Relaxed crystal structures

K3TbBr6 (P21/c), relaxed in r2SCAN+rVV10:
{"group": "P2_1/c", "cell": {"a": 7.528, "b": 8.336, "c": 13.137, "beta": 122.88}, "sites": [["K", "2a", 0, 0, 0], ["K", "4e", 0.2069, 0.0936, 0.7462], ["Tb", "2d", 0.5, 0, 0.5], ["Br", "4e", 0.1356, 0.1697, 0.4416], ["Br", "4e", 0.2706, 0.7111, 0.4264], ["Br", "4e", 0.4054, 0.0532, 0.2653]]}

Tb2Br3 (C2/m), relaxed in r2SCAN+rVV10:
{"group": "C2/m", "cell": {"a": 16.138, "b": 3.917, "c": 10.632, "beta": 118.9}, "sites": [["Tb", "4i", 0.0829, 0, 0.9512], ["Tb", "4i", 0.1351, 0.5, 0.2877], ["Br", "4i", 0.2283, 0.5, 0.1189], ["Br", "4i", 0.9526, 0.5, 0.2701], ["Br", "4i", 0.1581, 0, 0.5114]]}

Tb2NBr3 (C2/m), relaxed in r2SCAN+rVV10:
{"group": "C2/m", "cell": {"a": 16.749, "b": 3.869, "c": 10.975, "beta": 120.94}, "sites": [["Tb", "4i", 0.0817, 0, 0.9545], ["Tb", "4i", 0.1346, 0.5, 0.2867], ["N", "4i", 0.074, 0, 0.1538], ["Br", "4i", 0.226, 0.5, 0.1174], ["Br", "4i", 0.9515, 0.5, 0.262], ["Br", "4i", 0.162, 0, 0.5151]]}

TbLuBr3 (C2/m), relaxed in r2SCAN+rVV10:
{"group": "C2/m", "cell": {"a": 16.16, "b": 3.851, "c": 10.503, "beta": 119.38}, "sites": [["Tb", "4i", 0.0818, 0, 0.9518], ["Lu", "4i", 0.1328, 0.5, 0.2849], ["Br", "4i", 0.2285, 0.5, 0.1223], ["Br", "4i", 0.9561, 0.5, 0.2758], ["Br", "4i", 0.1612, 0, 0.5097]]}

TbScBr3 (Pbam), relaxed in r2SCAN+rVV10:
{"group": "Pbam", "cell": {"a": 12.777, "b": 13.073, "c": 3.813}, "sites": [["Tb", "4g", 0.0778, 0.8941, 0], ["Sc", "4h", 0.1528, 0.1073, 0.5], ["Br", "4g", 0.2779, 0.192, 0], ["Br", "4h", 0.2468, 0.9291, 0.5], ["Br", "4h", 0.0102, 0.2512, 0.5]]}

TbLuBr3 (Pbam), relaxed in r2SCAN+rVV10:
{"group": "Pbam", "cell": {"a": 13.049, "b": 13.293, "c": 3.857}, "sites": [["Tb", "4g", 0.0727, 0.8929, 0], ["Lu", "4h", 0.1566, 0.1025, 0.5], ["Br", "4g", 0.2898, 0.1845, 0], ["Br", "4h", 0.2415, 0.9167, 0.5], ["Br", "4h", 0.0147, 0.2509, 0.5]]}

TbErBr3 (Pbam), relaxed in r2SCAN+rVV10:
{"group": "Pbam", "cell": {"a": 13.147, "b": 13.275, "c": 3.898}, "sites": [["Tb", "4g", 0.0702, 0.8913, 0], ["Er", "4h", 0.1602, 0.1019, 0.5], ["Br", "4g", 0.2965, 0.1798, 0], ["Br", "4h", 0.2373, 0.9107, 0.5], ["Br", "4h", 0.0173, 0.251, 0.5]]}

TbEr3Br6 (P2/m), relaxed in r2SCAN+rVV10:
{"group": "P2/m", "cell": {"a": 13.115, "b": 3.878, "c": 13.28, "beta": 89.63}, "sites": [["Tb", "2m", 0.069, 0, 0.8903], ["Er", "2n", 0.1624, 0.5, 0.0994], ["Br", "2m", 0.2994, 0, 0.176], ["Br", "2n", 0.2372, 0.5, 0.9068], ["Br", "2n", 0.0204, 0.5, 0.2509], ["Er", "2m", 0.5668, 0, 0.606], ["Er", "2n", 0.6604, 0.5, 0.4005], ["Br", "2m", 0.7991, 0, 0.3244], ["Br", "2n", 0.732, 0.5, 0.5931], ["Br", "2n", 0.5171, 0.5, 0.2524]]}

TbEr3Br6 (P2/m), relaxed in r2SCAN+rVV10:
{"group": "P2/m", "cell": {"a": 16.304, "b": 3.842, "c": 10.622, "beta": 119.86}, "sites": [["Er", "2m", 0.0799, 0, 0.9531], ["Tb", "2n", 0.1348, 0.5, 0.2871], ["Br", "2n", 0.2254, 0.5, 0.1175], ["Br", "2n", 0.9524, 0.5, 0.2663], ["Br", "2m", 0.1608, 0, 0.5152], ["Er", "2n", 0.5793, 0.5, 0.9537], ["Er", "2m", 0.6331, 0, 0.2837], ["Br", "2m", 0.724, 0, 0.1171], ["Br", "2m", 0.4537, 0, 0.2662], ["Br", "2n", 0.6583, 0.5, 0.5082]]}

TbEr3Br6 (P2/m), relaxed in r2SCAN+rVV10:
{"group": "P2/m", "cell": {"a": 16.52, "b": 3.862, "c": 10.104, "beta": 109.63}, "sites": [["Tb", "2m", 0.0885, 0, 0.9579], ["Er", "2n", 0.0901, 0.5, 0.2619], ["Br", "2m", 0.1482, 0, 0.4722], ["Br", "2n", 0.2146, 0.5, 0.1317], ["Br", "2n", 0.9232, 0.5, 0.2639], ["Er", "2n", 0.5859, 0.5, 0.9588], ["Er", "2m", 0.5896, 0, 0.2588], ["Br", "2n", 0.6421, 0.5, 0.4701], ["Br", "2m", 0.7126, 0, 0.1252], ["Br", "2m", 0.4218, 0, 0.2567]]}

TbLu3Br6 (P2/m), relaxed in r2SCAN+rVV10:
{"group": "P2/m", "cell": {"a": 12.996, "b": 3.819, "c": 13.357, "beta": 89.18}, "sites": [["Tb", "2m", 0.0698, 0, 0.8913], ["Lu", "2n", 0.161, 0.5, 0.0968], ["Br", "2m", 0.2962, 0, 0.1744], ["Br", "2n", 0.2407, 0.5, 0.908], ["Br", "2n", 0.0212, 0.5, 0.2495], ["Lu", "2m", 0.565, 0, 0.6014], ["Lu", "2n", 0.6578, 0.5, 0.403], ["Br", "2m", 0.7953, 0, 0.3244], ["Br", "2n", 0.7314, 0.5, 0.5917], ["Br", "2n", 0.5162, 0.5, 0.2563]]}

TbLu3Br6 (P2/m), relaxed in r2SCAN+rVV10:
{"group": "P2/m", "cell": {"a": 16.523, "b": 3.783, "c": 10.64, "beta": 120.78}, "sites": [["Lu", "2m", 0.0766, 0, 0.9551], ["Tb", "2n", 0.1345, 0.5, 0.2866], ["Br", "2n", 0.2226, 0.5, 0.117], ["Br", "2n", 0.9531, 0.5, 0.2634], ["Br", "2m", 0.1631, 0, 0.5179], ["Lu", "2n", 0.5761, 0.5, 0.9559], ["Lu", "2m", 0.6309, 0, 0.2792], ["Br", "2m", 0.7206, 0, 0.1153], ["Br", "2m", 0.4549, 0, 0.2634], ["Br", "2n", 0.659, 0.5, 0.5057]]}

TbLu3Br6 (C2/m), relaxed in r2SCAN+rVV10:
{"group": "C2/m", "cell": {"a": 16.655, "b": 3.788, "c": 20.622, "beta": 115.23}, "sites": [["Lu", "4i", 0.1178, 0, 0.2336], ["Lu", "4i", 0.9572, 0, 0.2742], ["Tb", "4i", 0.1505, 0.5, 0.3934], ["Lu", "4i", 0.9359, 0.5, 0.1248], ["Br", "4i", 0.2512, 0.5, 0.3096], ["Br", "4i", 0.9699, 0.5, 0.3798], ["Br", "4i", 0.1586, 0, 0.5061], ["Br", "4i", 0.8589, 0, 0.0187], ["Br", "4i", 0.8208, 0.5, 0.188], ["Br", "4i", 0.0989, 0.5, 0.1229]]}
